Relaxed surfaces of PtCo3Ga5 (R3m)

Miller indices refer to the conventional cell with roughly a = 4.1 Å, c = 24.9 Å. A slab's termination, or an adsorbate's site, needn't be the most stable one. Unless it was free, the lattice is the bulk crystal's, which may come from another functional.

A (0001) slab (12 Co, 20 Ga and 4 Pt atoms), relaxed in r2SCAN with the first 14 atoms held:
36
Lattice="4.0574 0 0 0 7.061 0 0 0 29.6829" pbc="T T F"
Ga 2.029 3.493 12.05
Ga 0 7.024 12.05
Pt 0 2.313 13.001
Pt 2.029 5.844 13.001
Ga 2.029 1.126 14.105
Ga 0 4.657 14.105
Ga 0 2.31 15.578
Ga 2.029 5.841 15.578
Co 2.029 1.131 16.494
Co 0 4.661 16.494
Ga 2.029 3.479 17.157
Ga 0 7.01 17.157
Co 0 2.298 18.049
Co 2.029 5.829 18.049
Ga 0 0.014 7.085
Ga 2.029 3.544 7.085
Co 0 2.373 7.971
Co 2.029 5.903 7.971
Ga 2.029 1.18 8.663
Ga 0 4.711 8.663
Co 2.029 3.521 9.611
Co 0 7.052 9.611
Ga 0 2.333 10.359
Ga 2.029 5.864 10.359
Co 2.029 1.137 11.252
Co 0 4.668 11.252
Ga 2.029 1.109 18.882
Ga 0 4.64 18.882
Co 2.029 3.449 19.689
Co 0 6.979 19.689
Ga 0 2.261 20.515
Ga 2.029 5.791 20.515
Pt 2.029 1.072 21.535
Pt 0 4.602 21.535
Ga 2.029 3.426 22.451
Ga 0 6.956 22.451

A (10-17) slab (30 Co, 50 Ga and 10 Pt atoms), relaxed in r2SCAN with the first 32 atoms held:
90
Lattice="8.1437 0 0 -2.0352 11.7802 0 0 0 26.199" pbc="T T F"
Co 0.019 1.979 10.966
Co 4.091 1.979 10.966
Ga 2.061 3.373 11.251
Ga 6.133 3.373 11.251
Pt 0.026 4.871 11.431
Pt 4.098 4.871 11.431
Ga 2.059 6.476 11.503
Ga 6.13 6.476 11.503
Ga 2.074 9.167 12.167
Ga 6.146 9.167 12.167
Co 0.041 10.64 12.373
Co 4.113 10.64 12.373
Ga 0.04 0.15 12.752
Ga 4.112 0.15 12.752
Co 2.077 1.605 12.974
Co 6.149 1.605 12.974
Ga 0.038 2.996 13.253
Ga 4.11 2.996 13.253
Co 2.069 4.425 13.495
Co 6.141 4.425 13.495
Ga 0.039 5.819 13.779
Ga 4.111 5.819 13.779
Pt 2.077 7.316 13.96
Pt 6.149 7.316 13.96
Ga 0.037 8.922 14.031
Ga 4.109 8.922 14.031
Ga 0.053 11.613 14.696
Ga 4.125 11.613 14.696
Co 0.055 1.305 14.901
Co 4.126 1.305 14.901
Ga 2.091 2.596 15.281
Ga 6.163 2.596 15.281
Ga 2.04 4.485 7.45
Ga 6.112 4.485 7.45
Co 0.007 5.85 7.503
Co 4.079 5.85 7.503
Ga 2.044 7.22 7.608
Ga 6.115 7.22 7.608
Co 0.012 8.532 8.033
Co 4.084 8.532 8.033
Ga 2.038 9.956 8.038
Ga 6.11 9.956 8.038
Ga -0.002 0.836 8.468
Ga 4.07 0.836 8.468
Co -0.004 11.228 8.523
Co 4.068 11.228 8.523
Pt 2.034 2.302 8.875
Pt 6.106 2.302 8.875
Ga 0.002 3.876 8.997
Ga 4.074 3.876 8.997
Ga 0.025 6.788 9.74
Ga 4.097 6.788 9.74
Co 2.061 8.258 9.899
Co 6.133 8.258 9.899
Ga 0.026 9.506 10.278
Ga 4.098 9.506 10.278
Co 2.06 10.953 10.481
Co 6.132 10.953 10.481
Ga 2.06 0.552 10.723
Ga 6.131 0.552 10.723
Co 0.062 4.042 15.482
Co 4.134 4.042 15.482
Ga 2.091 5.437 15.774
Ga 6.163 5.437 15.774
Co 0.05 6.879 15.997
Co 4.122 6.879 15.997
Ga 2.092 8.285 16.288
Ga 6.163 8.285 16.288
Pt 0.06 9.761 16.477
Pt 4.131 9.761 16.477
Ga 2.091 11.333 16.534
Ga 6.163 11.333 16.534
Ga 0.07 2.318 17.243
Ga 4.142 2.318 17.243
Co 2.11 3.773 17.432
Co 6.182 3.773 17.432
Ga 0.074 5.049 17.939
Ga 4.145 5.049 17.939
Co 2.109 6.519 17.977
Co 6.181 6.519 17.977
Ga 0.069 7.833 18.483
Ga 4.141 7.833 18.483
Co 2.101 9.313 18.502
Co 6.173 9.313 18.502
Pt 0.066 0.312 18.92
Pt 4.137 0.312 18.92
Ga 2.1 1.864 18.877
Ga 6.172 1.864 18.877
Ga 0.066 10.619 19.057
Ga 4.138 10.619 19.057

A (1 0 -1 10) slab (18 Co, 30 Ga and 6 Pt atoms, net moment 0.4 μB), relaxed in r2SCAN with the first 18 atoms held:
54
Lattice="4.0574 0 0 0 14.5288 0 0 0 24.7986" pbc="T T F"
Ga 2.029 4.212 11.225
Pt 0 2.698 11.31
Co 0 5.636 11.257
Ga 2.029 7.102 11.252
Co 0 8.536 11.288
Ga 2.029 10.015 11.252
Ga 2.029 12.855 11.345
Co 0 11.362 11.401
Ga 2.029 1.091 11.516
Ga 0 7.081 13.283
Co 2.029 8.505 13.315
Ga 0 9.971 13.309
Co 2.029 11.405 13.345
Ga 0 12.884 13.309
Ga 0 1.195 13.402
Pt 2.029 5.567 13.368
Co 2.029 14.231 13.459
Ga 0 3.96 13.573
Ga 2.029 12.98 6.857
Ga 2.029 1.382 6.972
Ga 2.029 4.223 7.119
Co 0 2.761 7.216
Pt 0 11.573 7.248
Co 0 14.388 7.209
Co 0 5.652 7.259
Ga 2.029 7.112 7.255
Ga 2.029 10.048 7.477
Ga 0 1.329 9.192
Co 2.029 2.737 9.245
Ga 0 4.239 9.18
Ga 0 7.126 9.196
Pt 2.029 14.345 9.237
Co 2.029 5.659 9.288
Co 2.029 8.501 9.306
Ga 0 9.989 9.286
Ga 0 12.773 9.476
Ga 2.029 1.207 15.3
Co 0 11.407 15.346
Ga 2.029 3.993 15.373
Ga 2.029 9.971 15.389
Ga 2.029 12.868 15.374
Co 0 14.268 15.358
Co 0 2.519 15.504
Pt 0 8.425 15.509
Ga 2.029 6.832 15.633
Co 2.029 2.544 17.338
Ga 0 6.542 17.34
Co 2.029 14.348 17.301
Co 2.029 5.196 17.478
Pt 2.029 11.48 17.457
Ga 0 1.137 17.601
Ga 0 3.862 17.645
Ga 0 9.981 17.585
Ga 0 13.024 17.648

A (11-20) slab (18 Co, 30 Ga and 6 Pt atoms), relaxed in r2SCAN:
54
Lattice="7.061 0 0 2.3158 8.4676 0 0 0 24.3636" pbc="T T F"
Ga 7.028 7.459 6.913
Ga 2.376 0.984 6.979
Ga 2.33 5.858 6.988
Ga 7.101 2.524 7.15
Ga 4.687 4.248 7.052
Co 4.708 6.826 7.137
Pt 2.33 8.419 7.104
Co 2.372 3.46 7.156
Co 7.035 4.977 7.199
Ga 5.86 1.039 9.063
Ga 3.562 2.54 9.103
Co 5.897 3.451 9.14
Ga 5.828 5.837 9.144
Co 8.16 6.713 9.126
Ga 3.468 7.47 9.118
Pt 5.84 8.449 9.15
Ga 1.185 4.162 9.164
Co 3.505 5.011 9.187
Pt 9.359 8.432 11.132
Ga 2.34 1.056 11.175
Ga 7.042 2.535 11.165
Co 2.336 3.443 11.168
Ga 4.686 4.113 11.171
Co 7.022 5.013 11.169
Ga 2.306 5.82 11.178
Co 4.662 6.691 11.161
Ga 7.006 7.502 11.179
Ga 5.87 1.055 13.189
Ga 3.512 2.535 13.199
Co 5.866 3.442 13.196
Ga 1.156 4.113 13.192
Co 3.492 5.013 13.194
Ga 5.836 5.82 13.186
Co 8.192 6.691 13.203
Ga 3.476 7.502 13.185
Pt 5.828 8.432 13.231
Co 2.367 3.451 15.224
Ga 4.715 4.161 15.199
Co 7.035 5.01 15.177
Ga 2.297 5.837 15.22
Co 4.629 6.712 15.238
Ga 6.998 7.47 15.246
Pt 9.371 8.448 15.214
Ga 2.329 1.038 15.301
Ga 7.092 2.54 15.261
Ga 3.57 2.523 17.213
Co 5.903 3.459 17.207
Co 3.505 4.976 17.165
Co 8.238 6.826 17.227
Ga 8.217 4.248 17.311
Pt 5.86 8.419 17.26
Ga 5.906 0.983 17.384
Ga 5.861 5.858 17.375
Ga 3.497 7.458 17.45
